Relaxed point defects in SbInO4 (P2/c)

Each is one defect in a periodic cell, named by the atoms that it adds and removes. Nearby atoms may have rearranged, and its site needn't be the most stable one. Unless it was free, the lattice is the bulk crystal's, which may come from another functional.

In in place of one O atom (In17O63Sb16, charge +1), loosely relaxed in r2SCAN:
96
Lattice="9.6312 -5.7635 -0.0811 -9.6312 -5.7635 0.0811 0.4492 -5.7635 -10.4493" pbc="T T T"
O 4.213 -11.947 -10.282
O -5.435 -12.098 -10.055
O -0.618 -6.452 -10.136
O -0.549 -12.255 -10.022
O 4.049 -9.284 -10.006
O -0.968 -15.12 -9.921
O -0.886 -9.393 -9.935
O -5.715 -9.351 -9.827
In -2.284 -13.382 -9.159
Sb 5.25 -10.558 -9.209
In 2.82 -7.701 -9.171
In 3.259 -13.248 -9.112
Sb -4.443 -10.603 -9.082
Sb 0.389 -10.563 -9.125
In -2.038 -7.71 -9.095
Sb 0.368 -5.084 -9.126
In 0.635 -14.018 -9.006
O 6.165 -12.132 -8.269
O 1.65 -9.358 -8.334
O -3.266 -9.318 -8.271
O 6.397 -9.298 -8.332
O 1.412 -12.136 -8.156
O -3.448 -12.056 -8.079
O 1.399 -6.49 -8.107
O 4.062 -11.016 -7.6
O -5.61 -10.973 -7.459
O -0.725 -10.953 -7.466
O -0.837 -5.367 -7.466
O -0.84 -13.712 -7.442
O 3.909 -7.989 -7.362
O -0.912 -8.062 -7.325
O -5.691 -8.005 -7.178
In 7.535 -9.652 -6.597
In -2.144 -9.629 -6.474
In 2.718 -9.627 -6.533
Sb 0.254 -6.777 -6.473
Sb 5.059 -6.7 -6.527
Sb 0.265 -12.37 -6.425
In -6.902 -9.642 -6.416
Sb -4.487 -6.659 -6.446
O 1.477 -13.739 -5.782
O 6.365 -7.933 -5.818
O 1.494 -7.999 -5.669
O -3.27 -7.925 -5.671
O 6.103 -10.91 -5.603
O 1.264 -5.177 -5.62
O -3.563 -10.934 -5.536
O 1.306 -10.926 -5.503
O -0.877 -12.056 -4.854
O 3.958 -6.314 -4.902
O -5.655 -6.296 -4.836
O -0.827 -6.334 -4.84
O -1.019 -3.532 -4.754
O -5.845 -9.289 -4.654
O -1.037 -9.298 -4.685
O 3.79 -9.292 -4.747
In 7.391 -7.672 -3.993
Sb -4.637 -10.569 -3.881
Sb 4.978 -10.574 -3.946
Sb 0.164 -10.549 -3.865
In 2.596 -7.666 -3.903
In -7.052 -7.642 -3.877
In -2.237 -7.634 -3.862
Sb 0.183 -4.805 -3.942
O 6.185 -9.297 -3.167
O -3.432 -9.296 -3.094
O 1.373 -9.29 -3.053
O 1.385 -3.54 -3.139
O 1.167 -12.107 -2.997
O 1.214 -6.293 -2.959
O 6.027 -6.317 -3.029
O -3.649 -6.3 -2.9
O -0.951 -10.972 -2.252
O -0.964 -5.176 -2.295
O 3.902 -5.169 -2.328
O -5.772 -5.149 -2.213
O -1.128 -7.961 -2.087
O -6.003 -7.933 -2.072
O 3.642 -7.939 -2.087
O -1.169 -2.231 -2.122
Sb 4.934 -6.673 -1.405
Sb 0.066 -6.639 -1.363
Sb 0.083 -0.993 -1.359
In -2.355 -9.622 -1.324
In 2.447 -9.64 -1.287
Sb -4.804 -6.664 -1.283
In -2.386 -3.864 -1.299
In 2.483 -3.871 -1.341
O -3.607 -7.968 -0.535
O 6.036 -7.987 -0.527
O 1.25 -2.271 -0.505
O 1.081 -11.069 -0.394
O 1.259 -7.919 -0.399
O 5.941 -5.196 -0.39
O -3.751 -5.215 -0.265
O 1.029 -5.179 -0.34

In in place of one O atom (In17O63Sb16, charge +3), loosely relaxed in r2SCAN:
96
Lattice="9.6312 -5.7635 -0.0811 -9.6312 -5.7635 0.0811 0.4492 -5.7635 -10.4493" pbc="T T T"
O 4.216 -11.926 -10.309
O -5.435 -12.091 -10.058
O -0.618 -6.484 -10.137
O -0.534 -12.277 -10.018
O 4.067 -9.285 -10.006
O -0.948 -15.19 -9.909
O -0.882 -9.43 -9.93
O -5.761 -9.356 -9.785
In -2.302 -13.386 -9.153
Sb 5.261 -10.567 -9.216
In 2.827 -7.708 -9.173
In 3.291 -13.218 -9.133
Sb -4.448 -10.606 -9.082
Sb 0.4 -10.594 -9.14
In -2.041 -7.738 -9.102
Sb 0.351 -5.112 -9.141
In 0.605 -14.032 -9.021
O 6.153 -12.155 -8.274
O 1.66 -9.406 -8.347
O -3.269 -9.329 -8.266
O 6.413 -9.319 -8.334
O 1.438 -12.209 -8.182
O -3.448 -12.055 -8.076
O 1.417 -6.451 -8.115
O 4.059 -11.043 -7.619
O -5.605 -10.986 -7.457
O -0.677 -10.975 -7.482
O -0.796 -5.341 -7.48
O -0.834 -13.712 -7.442
O 3.912 -7.996 -7.367
O -0.902 -8.056 -7.333
O -5.722 -8.022 -7.202
In 7.534 -9.664 -6.583
In -2.128 -9.641 -6.48
In 2.732 -9.64 -6.536
Sb 0.267 -6.781 -6.475
Sb -4.497 -6.68 -6.457
Sb 5.067 -6.711 -6.525
Sb 0.284 -12.393 -6.426
In -6.877 -9.69 -6.38
O 1.487 -13.771 -5.804
O 6.376 -7.941 -5.824
O 1.508 -8.006 -5.687
O -3.279 -7.937 -5.688
O 6.096 -10.931 -5.62
O 1.271 -5.194 -5.608
O 1.322 -10.955 -5.515
O -3.55 -10.946 -5.54
O -0.855 -12.073 -4.865
O -5.653 -6.315 -4.855
O 3.97 -6.318 -4.903
O 3.799 -9.309 -4.751
O -0.818 -6.341 -4.846
O -1.006 -3.546 -4.752
O -1.023 -9.314 -4.694
O -5.823 -9.293 -4.648
Sb 4.987 -10.592 -3.956
In 7.401 -7.685 -3.993
Sb -4.616 -10.577 -3.884
Sb 0.178 -10.566 -3.87
In -7.044 -7.654 -3.879
In 2.608 -7.68 -3.908
In -2.225 -7.645 -3.868
Sb 0.187 -4.819 -3.931
O 6.19 -9.311 -3.176
O -3.413 -9.302 -3.102
O 1.38 -9.303 -3.053
O 1.396 -3.557 -3.14
O 1.182 -12.114 -2.989
O 6.044 -6.322 -3.029
O -3.64 -6.312 -2.907
O 1.223 -6.31 -2.946
O -0.936 -10.985 -2.257
O -0.953 -5.191 -2.286
O 3.923 -5.173 -2.335
O -5.764 -5.16 -2.222
O -1.099 -7.974 -2.071
O -5.994 -7.939 -2.072
O 3.643 -7.941 -2.078
O -1.161 -2.244 -2.119
Sb 4.948 -6.677 -1.415
Sb 0.082 -6.645 -1.359
Sb 0.087 -1.004 -1.36
In -2.349 -9.638 -1.333
In 2.467 -9.649 -1.29
Sb -4.794 -6.669 -1.286
In -2.386 -3.874 -1.305
In 2.503 -3.872 -1.344
O -3.583 -7.971 -0.541
O 6.026 -8.002 -0.525
O 1.26 -2.27 -0.503
O 1.059 -11.047 -0.363
O 1.283 -7.915 -0.361
O 5.954 -5.211 -0.384
O -3.756 -5.213 -0.261
O 1.04 -5.19 -0.338

In in place of one O atom (In17O63Sb16, charge +5), loosely relaxed in r2SCAN:
96
Lattice="9.6312 -5.7635 -0.0811 -9.6312 -5.7635 0.0811 0.4492 -5.7635 -10.4493" pbc="T T T"
O 4.241 -11.919 -10.302
O -0.739 -6.675 -10.272
O -0.6 -12.226 -10.063
O -5.442 -12.095 -10.049
O 4.092 -9.281 -10.015
O -0.75 -15.348 -9.863
O -0.924 -9.442 -9.931
O -5.892 -9.374 -9.711
In 0.443 -13.858 -9.172
Sb 5.286 -10.559 -9.222
In 2.858 -7.725 -9.179
Sb 0.186 -5.405 -9.237
In -2.406 -13.26 -9.12
In 3.29 -13.172 -9.098
Sb -4.515 -10.592 -9.057
Sb 0.393 -10.554 -9.147
In -2.147 -7.823 -9.093
O 6.495 -9.314 -8.4
O 6.192 -12.125 -8.254
O 1.666 -9.396 -8.344
O 1.444 -12.245 -8.207
O -3.34 -9.328 -8.213
O 1.437 -6.404 -8.139
O -3.486 -11.985 -8.013
O 4.075 -11.042 -7.632
O -0.809 -13.721 -7.487
O -0.664 -10.982 -7.49
O -0.716 -5.276 -7.506
O -5.657 -10.999 -7.432
O -0.889 -8.013 -7.364
O 3.931 -8.005 -7.371
O -5.715 -8.016 -7.182
In 7.512 -9.649 -6.598
In -2.121 -9.644 -6.465
In 2.758 -9.648 -6.532
Sb 5.036 -6.701 -6.485
Sb 0.311 -12.405 -6.427
Sb 0.285 -6.782 -6.445
Sb -4.481 -6.675 -6.447
In -6.807 -9.69 -6.287
O 6.379 -7.927 -5.85
O 1.509 -13.787 -5.815
O 1.537 -8.001 -5.696
O -3.255 -7.929 -5.686
O 6.1 -10.918 -5.618
O 1.281 -5.184 -5.614
O 1.339 -10.958 -5.522
O -3.553 -10.942 -5.517
O -0.838 -12.073 -4.874
O -5.644 -6.299 -4.852
O -0.818 -6.317 -4.857
O 3.953 -6.29 -4.875
O -0.994 -3.521 -4.803
O -0.998 -9.292 -4.704
O 3.805 -9.297 -4.745
O -5.769 -9.255 -4.59
In 7.387 -7.684 -4.02
Sb 0.189 -4.776 -3.952
Sb -4.586 -10.572 -3.851
Sb 0.188 -10.557 -3.882
Sb 4.986 -10.585 -3.945
In 2.613 -7.685 -3.894
In -7.012 -7.635 -3.87
In -2.22 -7.633 -3.861
O 6.182 -9.297 -3.181
O -3.376 -9.297 -3.088
O 1.406 -3.531 -3.143
O 1.22 -12.095 -2.991
O 1.373 -9.301 -3.032
O 1.232 -6.284 -2.966
O 6.056 -6.329 -3.014
O -3.626 -6.298 -2.887
O -0.918 -11.014 -2.261
O -0.961 -5.182 -2.319
O 3.945 -5.168 -2.313
O -5.754 -5.153 -2.196
O -1.144 -2.313 -2.191
O -1.086 -7.985 -2.047
O -5.981 -7.934 -2.05
O 3.607 -7.93 -2.049
Sb 4.947 -6.688 -1.413
Sb 0.085 -6.611 -1.407
In 2.522 -3.878 -1.351
Sb 0.094 -1.079 -1.446
In -2.329 -9.655 -1.334
In 2.462 -9.653 -1.278
Sb -4.776 -6.67 -1.276
In -2.411 -3.892 -1.318
O 5.959 -8.058 -0.524
O -3.539 -7.983 -0.524
O 1.253 -2.283 -0.498
O 6.001 -5.223 -0.372
O 1.002 -11.079 -0.29
O 1.269 -7.907 -0.338
O 1.028 -5.185 -0.342
O -3.765 -5.227 -0.206

In in place of one O atom (In17O63Sb16, charge +2, atomic moments summing to 0.8 μB), loosely relaxed in r2SCAN:
96
Lattice="9.6312 -5.7635 -0.0811 -9.6312 -5.7635 0.0811 0.4492 -5.7635 -10.4493" pbc="T T T"
O 4.219 -11.945 -10.294
O -5.43 -12.101 -10.058
O -0.614 -6.473 -10.139
O -0.537 -12.272 -10.021
O 4.062 -9.291 -10.007
O -0.953 -15.16 -9.917
O -0.88 -9.416 -9.934
O -5.731 -9.359 -9.808
In -2.288 -13.391 -9.157
Sb 5.259 -10.569 -9.212
In 2.828 -7.71 -9.173
In 3.276 -13.24 -9.121
Sb -4.44 -10.611 -9.084
Sb 0.398 -10.584 -9.134
In -2.035 -7.73 -9.1
Sb 0.363 -5.103 -9.136
In 0.625 -14.031 -9.013
O 6.165 -12.148 -8.271
O 1.658 -9.386 -8.342
O -3.262 -9.33 -8.27
O 6.409 -9.314 -8.334
O 1.428 -12.175 -8.169
O -3.444 -12.062 -8.079
O 1.411 -6.478 -8.113
O 4.064 -11.036 -7.61
O -5.603 -10.985 -7.459
O -0.697 -10.969 -7.475
O -0.812 -5.36 -7.474
O -0.833 -13.718 -7.443
O 3.915 -7.998 -7.365
O -0.903 -8.065 -7.33
O -5.699 -8.019 -7.19
In 7.539 -9.664 -6.591
In -2.131 -9.641 -6.477
In 2.729 -9.639 -6.536
Sb 0.265 -6.785 -6.475
Sb -4.487 -6.675 -6.452
Sb 5.067 -6.711 -6.527
Sb 0.278 -12.387 -6.426
In -6.888 -9.671 -6.401
O 1.486 -13.76 -5.794
O 6.375 -7.943 -5.822
O 1.504 -8.009 -5.679
O -3.27 -7.937 -5.68
O 6.103 -10.926 -5.613
O 1.272 -5.192 -5.614
O -3.552 -10.946 -5.539
O 1.318 -10.946 -5.511
O -0.863 -12.071 -4.861
O 3.969 -6.323 -4.903
O 3.798 -9.307 -4.75
O -5.65 -6.311 -4.847
O -0.818 -6.344 -4.844
O -1.009 -3.546 -4.753
O -5.83 -9.299 -4.653
O -1.025 -9.313 -4.691
Sb 4.986 -10.589 -3.952
In 7.401 -7.685 -3.994
Sb -4.622 -10.58 -3.884
Sb 0.175 -10.565 -3.87
In -7.043 -7.655 -3.879
In 2.606 -7.68 -3.906
In -2.226 -7.646 -3.867
Sb 0.189 -4.819 -3.938
O 6.191 -9.31 -3.173
O -3.418 -9.306 -3.1
O 1.38 -9.304 -3.054
O 1.395 -3.556 -3.14
O 1.179 -12.117 -2.995
O 1.222 -6.308 -2.953
O 6.038 -6.326 -3.03
O -3.641 -6.312 -2.906
O -0.94 -10.985 -2.257
O -0.955 -5.189 -2.291
O 3.917 -5.177 -2.332
O -5.764 -5.161 -2.219
O -1.109 -7.974 -2.082
O -5.993 -7.942 -2.073
O 3.646 -7.946 -2.083
O -1.161 -2.243 -2.121
Sb 4.944 -6.681 -1.411
Sb 0.077 -6.648 -1.362
Sb 0.09 -1.005 -1.362
In -2.347 -9.636 -1.331
In 2.462 -9.65 -1.29
Sb -4.794 -6.672 -1.286
In -2.383 -3.874 -1.304
In 2.497 -3.878 -1.343
O -3.59 -7.975 -0.54
O 6.035 -8 -0.528
O 1.26 -2.276 -0.505
O 1.074 -11.065 -0.381
O 1.274 -7.923 -0.382
O 5.951 -5.209 -0.388
O -3.75 -5.219 -0.265
O 1.038 -5.19 -0.34

In in place of one O atom (In17O63Sb16, charge +4, atomic moments summing to 0.7 μB), loosely relaxed in r2SCAN:
96
Lattice="9.6312 -5.7635 -0.0811 -9.6312 -5.7635 0.0811 0.4492 -5.7635 -10.4493" pbc="T T T"
O 4.23 -11.925 -10.306
O -0.658 -6.568 -10.185
O -5.437 -12.093 -10.054
O -0.559 -12.272 -10.032
O 4.077 -9.286 -10.01
O -0.888 -15.271 -9.892
O -0.898 -9.441 -9.93
O -5.82 -9.363 -9.751
Sb 5.274 -10.564 -9.219
In 2.842 -7.715 -9.175
Sb 0.278 -5.222 -9.188
In 0.526 -13.964 -9.097
In -2.353 -13.321 -9.136
In 3.286 -13.193 -9.115
Sb -4.478 -10.597 -9.07
Sb 0.399 -10.582 -9.141
In -2.083 -7.776 -9.098
O 6.446 -9.313 -8.363
O 6.176 -12.138 -8.263
O 1.663 -9.402 -8.345
O 1.442 -12.228 -8.193
O -3.297 -9.327 -8.244
O 1.427 -6.422 -8.128
O -3.465 -12.019 -8.045
O 4.064 -11.046 -7.628
O -0.825 -13.715 -7.463
O -0.67 -10.98 -7.484
O -0.764 -5.309 -7.491
O -5.629 -10.991 -7.447
O 3.92 -8 -7.369
O -0.895 -8.035 -7.345
O -5.718 -8.022 -7.194
In 7.521 -9.654 -6.588
In -2.124 -9.641 -6.473
In 2.745 -9.646 -6.534
Sb 0.276 -6.779 -6.462
Sb -4.49 -6.678 -6.454
Sb 5.053 -6.705 -6.508
Sb 0.296 -12.399 -6.425
In -6.841 -9.691 -6.334
O 1.498 -13.78 -5.813
O 6.377 -7.933 -5.834
O 1.522 -8.003 -5.695
O -3.269 -7.934 -5.688
O 6.098 -10.925 -5.62
O 1.275 -5.188 -5.611
O 1.331 -10.958 -5.516
O -3.554 -10.942 -5.531
O -0.848 -12.074 -4.868
O -5.649 -6.308 -4.854
O -0.817 -6.329 -4.852
O 3.96 -6.304 -4.892
O -1.001 -3.534 -4.774
O -1.011 -9.305 -4.698
O 3.802 -9.305 -4.748
O -5.8 -9.274 -4.619
Sb 4.987 -10.59 -3.951
In 7.395 -7.686 -4.003
Sb -4.604 -10.575 -3.871
Sb 0.183 -10.562 -3.874
In 2.609 -7.682 -3.904
In -7.03 -7.644 -3.874
In -2.222 -7.638 -3.867
Sb 0.188 -4.799 -3.941
O 6.186 -9.306 -3.178
O -3.399 -9.297 -3.101
O 1.4 -3.545 -3.141
O 1.197 -12.106 -2.987
O 1.378 -9.302 -3.043
O 1.227 -6.299 -2.954
O 6.049 -6.324 -3.023
O -3.633 -6.306 -2.897
O -0.929 -10.999 -2.258
O -0.956 -5.189 -2.3
O 3.934 -5.172 -2.325
O -5.756 -5.157 -2.209
O -1.094 -7.982 -2.062
O -5.986 -7.937 -2.062
O 3.628 -7.935 -2.067
O -1.156 -2.274 -2.146
Sb 4.948 -6.683 -1.413
Sb 0.083 -6.633 -1.381
Sb 0.087 -1.038 -1.396
In -2.347 -9.648 -1.344
In 2.47 -9.648 -1.287
Sb -4.784 -6.671 -1.28
In -2.398 -3.884 -1.31
In 2.511 -3.875 -1.348
O -3.561 -7.98 -0.533
O 6 -8.027 -0.525
O 1.261 -2.273 -0.501
O 1.28 -7.913 -0.351
O 5.976 -5.216 -0.381
O 1.031 -11.05 -0.337
O 1.034 -5.192 -0.339
O -3.756 -5.224 -0.233

In in place of one Sb atom (In17O64Sb15, charge -2), relaxed in r2SCAN:
96
Lattice="9.6312 -5.7635 -0.0811 -9.6312 -5.7635 0.0811 0.4492 -5.7635 -10.4493" pbc="T T T"
O -0.682 -6.361 -10.218
O -5.412 -12.1 -10.054
O -0.625 -12.069 -10.113
O 4.175 -12.096 -10.147
O -0.888 -14.948 -10.027
O 3.977 -9.32 -9.965
O -5.602 -9.325 -9.921
O -0.819 -9.326 -9.936
In -2.029 -13.446 -9.155
Sb 5.193 -10.592 -9.181
In 2.748 -7.617 -9.164
In 0.392 -16.277 -9.144
In 2.813 -13.447 -9.135
Sb -4.408 -10.593 -9.107
Sb 0.393 -10.592 -9.144
In -1.964 -7.617 -9.124
O 1.605 -9.328 -8.352
O 6.39 -9.325 -8.37
O 1.677 -14.953 -8.264
O -3.192 -9.32 -8.325
O 1.409 -12.071 -8.177
O 6.197 -12.1 -8.234
O -3.39 -12.096 -8.141
O 1.463 -6.364 -8.073
O -0.726 -10.96 -7.506
O 4.087 -10.942 -7.525
O -5.499 -10.945 -7.449
O 3.902 -7.964 -7.379
O -0.813 -5.274 -7.395
O -0.944 -13.718 -7.327
O -5.698 -7.952 -7.257
O -0.909 -8.008 -7.326
Sb 0.289 -12.465 -6.552
In 2.677 -9.602 -6.554
In 7.538 -9.643 -6.6
Sb 5.109 -6.697 -6.583
In -6.954 -9.642 -6.475
In -2.12 -9.627 -6.524
Sb -4.517 -6.675 -6.486
Sb 0.281 -6.681 -6.545
O 6.314 -7.97 -5.776
O 1.482 -13.717 -5.712
O 1.465 -7.983 -5.701
O -3.304 -7.949 -5.694
O 1.285 -10.953 -5.582
O 6.106 -10.947 -5.596
O -3.52 -10.962 -5.52
O 1.305 -5.207 -5.516
O -0.851 -12.095 -4.926
O 3.987 -6.35 -4.93
O 3.777 -9.324 -4.757
O -0.805 -6.374 -4.835
O -5.648 -6.333 -4.839
O -5.851 -9.339 -4.678
O -1.055 -9.348 -4.719
O -1.043 -3.58 -4.696
Sb 4.984 -10.596 -3.96
In 7.411 -7.661 -3.986
Sb -4.647 -10.614 -3.879
Sb 0.165 -10.618 -3.934
In -7.06 -7.671 -3.861
In -2.236 -7.671 -3.897
In 2.556 -7.661 -3.934
Sb 0.172 -4.854 -3.906
O 6.191 -9.324 -3.164
O -3.443 -9.339 -3.08
O 1.38 -9.345 -3.145
O 1.393 -3.585 -3.123
O 1.141 -12.138 -3.004
O 5.98 -6.35 -2.99
O -3.649 -6.334 -2.92
O 1.188 -6.332 -2.914
O -0.971 -10.972 -2.325
O -0.95 -5.189 -2.259
O 3.854 -5.199 -2.32
O -5.77 -5.183 -2.243
O -1.145 -7.955 -2.13
O 3.653 -7.97 -2.144
O -5.993 -7.949 -2.063
O -1.129 -2.22 -2.137
In -2.34 -9.644 -1.284
In 2.428 -9.643 -1.319
Sb -4.778 -6.675 -1.272
Sb 0.045 -6.701 -1.29
Sb 4.857 -6.697 -1.338
In 2.455 -3.864 -1.316
In -2.341 -3.838 -1.284
Sb 0.054 -0.918 -1.294
O -3.599 -7.953 -0.501
O 1.279 -7.952 -0.513
O 6.066 -7.963 -0.541
O 1.244 -2.245 -0.513
O 1.146 -11.038 -0.444
O 5.833 -5.181 -0.39
O -3.751 -5.18 -0.313
O 1.061 -5.198 -0.333

In in place of one Sb atom (In17O64Sb15, charge -1, atomic moments summing to 0.8 μB), relaxed in r2SCAN:
96
Lattice="9.6312 -5.7635 -0.0811 -9.6312 -5.7635 0.0811 0.4492 -5.7635 -10.4493" pbc="T T T"
O 4.186 -12.082 -10.16
O -0.701 -6.361 -10.232
O -5.411 -12.099 -10.052
O -0.623 -12.071 -10.112
O -0.872 -14.95 -10.02
O 3.993 -9.314 -9.971
O -5.667 -9.34 -9.876
O -0.823 -9.328 -9.939
Sb 5.201 -10.59 -9.186
In 2.759 -7.628 -9.168
In 0.39 -16.35 -9.146
In -2.042 -13.394 -9.147
In 2.826 -13.39 -9.142
Sb -4.417 -10.59 -9.101
Sb 0.392 -10.586 -9.144
In -1.975 -7.628 -9.122
O 1.608 -9.328 -8.351
O 6.448 -9.338 -8.41
O 1.656 -14.951 -8.267
O -3.208 -9.315 -8.319
O 1.408 -12.072 -8.175
O 6.197 -12.1 -8.236
O -3.399 -12.083 -8.129
O 1.486 -6.361 -8.059
O -0.736 -10.968 -7.512
O 4.093 -10.939 -7.534
O -0.899 -13.744 -7.361
O -5.513 -10.947 -7.447
O 3.92 -7.977 -7.388
O -0.807 -5.284 -7.404
O -0.902 -8.011 -7.331
O -5.714 -7.95 -7.262
In 2.683 -9.603 -6.552
In 7.543 -9.649 -6.6
Sb 5.103 -6.699 -6.575
Sb 0.286 -12.454 -6.546
In -2.125 -9.625 -6.522
Sb -4.518 -6.675 -6.488
Sb 0.285 -6.691 -6.536
In -6.928 -9.647 -6.449
O 6.334 -7.965 -5.799
O 1.488 -13.723 -5.734
O 1.472 -7.985 -5.699
O -3.304 -7.946 -5.697
O 1.283 -10.952 -5.58
O 6.103 -10.944 -5.602
O -3.525 -10.962 -5.521
O 1.304 -5.201 -5.524
O -0.853 -12.095 -4.927
O 3.983 -6.35 -4.927
O 3.781 -9.319 -4.757
O -0.803 -6.372 -4.835
O -5.65 -6.33 -4.843
O -5.843 -9.328 -4.668
O -1.058 -9.342 -4.716
O -1.036 -3.577 -4.705
Sb 4.983 -10.595 -3.96
In 7.407 -7.668 -3.993
Sb -4.646 -10.613 -3.879
Sb 0.162 -10.611 -3.932
In -7.059 -7.666 -3.862
In -2.236 -7.667 -3.896
In 2.56 -7.668 -3.928
Sb 0.174 -4.848 -3.908
O 6.187 -9.319 -3.165
O -3.45 -9.329 -3.089
O 1.373 -9.341 -3.137
O 1.395 -3.58 -3.125
O 1.139 -12.136 -3.006
O 5.984 -6.35 -2.994
O -3.646 -6.33 -2.916
O 1.189 -6.332 -2.912
O -0.968 -10.964 -2.316
O -0.948 -5.188 -2.26
O 3.861 -5.198 -2.32
O -5.768 -5.18 -2.238
O -1.151 -7.959 -2.106
O 3.633 -7.965 -2.122
O -5.993 -7.945 -2.06
O -1.137 -2.222 -2.141
In -2.362 -9.647 -1.306
In 2.423 -9.648 -1.321
Sb -4.778 -6.675 -1.271
Sb 0.048 -6.69 -1.293
Sb 4.863 -6.698 -1.346
In 2.46 -3.862 -1.318
In -2.348 -3.84 -1.288
Sb 0.051 -0.929 -1.306
O 1.237 -7.977 -0.478
O 6.046 -7.977 -0.533
O -3.583 -7.949 -0.496
O 1.237 -2.249 -0.51
O 1.142 -11.048 -0.435
O 5.847 -5.184 -0.392
O -3.758 -5.176 -0.305
O 1.07 -5.204 -0.327
